Computed properties of BeCu2SiSe2S2 (Pm)

This crystal was derived from BeCu2SiSe4 (I-42m; itself a constructed crystal) by rearranging the Be and Si atoms into a pattern of space group Amm2, then making a 2 + 2 superlattice of Se and S (010) planes (on the ordered crystal's own axes).

Structure relaxed by r2SCAN in the program VASP. Also run on that structure: the hybrid HSE06 (VASP). Relaxed separately: PBEsol (GPAW).

Computing times, on virtual CPUs of a shared Intel Xeon server
Method | k-points | One run
r2SCAN (VASP) | 8×4×3 | not given
r2SCAN (GPAW) | 8×4×3 | 22 min on 8 CPUs
PBEsol (GPAW) | 8×4×3 | 2.9 min on 6 CPUs
rMS-RPBEl (VASP) | 8×4×3 | not given
HSE06 (VASP) | 4×2×2 | not given
One run is the wall time to compute the 16-atom cell from scratch, at fixed geometry with those k-points, plus any analysis of its bands, orbitals and charges, which differs between methods.

The formation energy's elemental references include the S8 molecule.

Band gap (eV): r2SCAN gives 0.05, HSE06 gives 0.68, PBEsol gives 0.00
Formation energy (eV/atom): r2SCAN gives −0.541, PBEsol gives −0.459
Volume per atom (Å³): r2SCAN gives 18.15, PBEsol gives 17.93

The r2SCAN gap is so narrow that the bands may be crossed or inverted.

At 0 K, the machine-learned potential PET-MAD-S 1.6 finds no imaginary vibration in a supercell of 32 atoms.

The crystal is monoclinic, Pm (No. 6), with a = 7.332 Å, b = 3.653 Å, c = 10.845 Å, β = 90.2°. Its sites are Be 1a (0.016, 0, 0.9932), 1a (0.486, 0, 0.4846); Si 1a (0.005, 0, 0.5126), 1a (0.496, 0, 0.0048); Cu 1b (0.248, 1/2, 0.7413), 1b (0.718, 1/2, 0.2592), 1b (0.284, 1/2, 0.2388), 1b (0.747, 1/2, 0.7630); S 1a (0.255, 0, 0.6154), 1a (0.256, 0, 0.1150), 1b (0.494, 1/2, 0.8803), 1b (0.490, 1/2, 0.3924); Se 1a (0.755, 0, 0.1193), 1a (0.739, 0, 0.6199), 1b (0.004, 1/2, 0.3731), 1b (0.009, 1/2, 0.8870).